Relaxed structures from a DFT study of one Au atom on free-standing pristine monolayer 1H-MoSe2

They can include metastable forms and reference structures, such as a clean host or a free molecule. Learned potentials proposed many of the starting structures, and made any amorphous part.

A slab (AuMo27Se54, net moment 1 μB), relaxed in r2SCAN+rVV10:
82
Lattice="14.8664 8.5831 0 -14.8664 8.5831 0 0 0 17" pbc="T T F"
Se 1.652 0.953 5.825
Se -6.61 3.815 5.817
Se -3.307 3.815 5.819
Se -0.001 3.817 5.825
Se 3.304 3.815 5.82
Se 6.607 3.815 5.817
Se -8.263 6.677 5.817
Se -4.958 6.676 5.816
Se -1.655 6.674 5.819
Se 1.653 6.674 5.819
Se 4.956 6.676 5.817
Se 8.26 6.677 5.817
Se 11.564 6.675 5.819
Se -9.913 9.539 5.819
Se -6.609 9.537 5.816
Se -3.305 9.536 5.815
Se -0.001 9.533 5.816
Se 3.303 9.536 5.815
Se 6.607 9.537 5.816
Se 9.911 9.538 5.819
Se 13.212 9.535 5.825
Se -4.956 12.398 5.816
Se -1.653 12.396 5.816
Se 1.651 12.396 5.816
Se 4.954 12.397 5.815
Se -0.001 15.257 5.818
Se 3.3 15.258 5.818
Mo -3.31 1.909 7.479
Mo -0.001 1.907 7.477
Mo 3.307 1.909 7.479
Mo -8.262 4.769 7.474
Mo -4.96 4.77 7.475
Mo -1.658 4.771 7.479
Mo 1.656 4.771 7.479
Mo 4.957 4.77 7.476
Mo 8.259 4.768 7.475
Mo -9.914 7.63 7.476
Mo -6.61 7.63 7.474
Mo -3.307 7.631 7.475
Mo -0.001 7.628 7.476
Mo 3.304 7.63 7.475
Mo 6.607 7.63 7.475
Mo 9.911 7.63 7.477
Mo -8.259 10.491 7.476
Mo -4.957 10.49 7.474
Mo -1.653 10.489 7.474
Mo 1.651 10.489 7.473
Mo 4.954 10.49 7.473
Mo 8.256 10.491 7.475
Mo -3.305 13.349 7.475
Mo -0.001 13.348 7.474
Mo 3.303 13.349 7.474
Mo -1.653 16.206 7.479
Mo 1.65 16.207 7.478
Se -3.312 3.818 9.137
Se -0.001 3.822 9.143
Se 3.309 3.818 9.138
Se 6.609 3.815 9.134
Se -8.261 6.675 9.133
Se -4.959 6.678 9.133
Se -1.655 6.681 9.135
Se 1.653 6.681 9.136
Se 4.957 6.678 9.133
Se 8.258 6.676 9.133
Se -13.21 9.533 9.144
Se -9.907 9.536 9.136
Se -6.607 9.537 9.133
Se -3.305 9.538 9.133
Se -0.001 9.536 9.132
Se 3.303 9.538 9.132
Se 6.605 9.537 9.133
Se 9.905 9.536 9.136
Se 13.208 9.533 9.143
Se -4.957 12.396 9.133
Se -1.653 12.395 9.132
Se 1.651 12.395 9.132
Se 4.955 12.396 9.132
Se 8.255 12.399 9.133
Se -3.307 15.254 9.136
Se -0.001 15.251 9.137
Se 3.305 15.254 9.135
Au 0.002 1.933 11.185

A slab (AuMo27Se54, net moment 1 μB), relaxed in r2SCAN+rVV10:
82
Lattice="14.8664 8.5831 0 -14.8664 8.5831 0 0 0 17" pbc="T T F"
Se -1.632 0.942 5.824
Se -6.592 3.805 5.812
Se -3.287 3.807 5.811
Se 0.019 3.798 5.821
Se 3.324 3.807 5.811
Se -11.549 6.667 5.821
Se -8.244 6.667 5.815
Se -4.939 6.666 5.812
Se -1.633 6.66 5.815
Se 1.67 6.66 5.815
Se 4.976 6.666 5.812
Se 8.282 6.667 5.815
Se -13.197 9.525 5.824
Se -9.888 9.525 5.811
Se -6.586 9.527 5.812
Se -3.285 9.523 5.812
Se 0.019 9.522 5.812
Se 3.323 9.523 5.812
Se 6.624 9.527 5.812
Se 9.926 9.526 5.811
Se -8.237 12.389 5.812
Se -4.933 12.389 5.815
Se -1.635 12.383 5.811
Se 1.673 12.383 5.811
Se 4.97 12.389 5.815
Se 0.019 15.249 5.825
Se -3.28 15.251 5.821
Mo -3.297 1.903 7.465
Mo 0.019 1.895 7.486
Mo -8.243 4.759 7.472
Mo -4.939 4.76 7.47
Mo -1.634 4.754 7.476
Mo 1.671 4.754 7.476
Mo 4.977 4.76 7.47
Mo -13.197 7.619 7.486
Mo -9.894 7.62 7.476
Mo -6.589 7.62 7.471
Mo -3.286 7.617 7.471
Mo 0.019 7.616 7.472
Mo 3.324 7.617 7.471
Mo 6.627 7.62 7.471
Mo 9.932 7.62 7.476
Mo -11.533 10.486 7.464
Mo -8.237 10.48 7.47
Mo -4.935 10.479 7.471
Mo -1.634 10.476 7.47
Mo 1.672 10.476 7.47
Mo 4.972 10.479 7.471
Mo 8.274 10.48 7.47
Mo -6.587 13.342 7.471
Mo -3.282 13.341 7.476
Mo 0.019 13.327 7.465
Mo 3.319 13.341 7.476
Mo -1.632 16.202 7.486
Se -1.635 0.944 9.143
Se -6.591 3.805 9.128
Se -3.291 3.806 9.13
Se 0.019 3.807 9.14
Se 3.328 3.806 9.13
Se -11.541 6.663 9.14
Se -8.24 6.666 9.13
Se -4.939 6.666 9.129
Se -1.634 6.664 9.13
Se 1.672 6.664 9.13
Se 4.976 6.666 9.129
Se 8.278 6.666 9.13
Se -13.194 9.527 9.143
Se -9.887 9.529 9.13
Se -6.587 9.527 9.129
Se -3.285 9.524 9.129
Se 0.019 9.523 9.128
Se 3.322 9.524 9.129
Se 6.624 9.527 9.129
Se 9.924 9.529 9.13
Se -8.238 12.388 9.128
Se -4.936 12.386 9.13
Se -1.633 12.38 9.13
Se 1.67 12.38 9.13
Se 4.973 12.386 9.13
Se -3.288 15.246 9.14
Se 0.019 15.246 9.143
Au 0.014 17.15 11.189
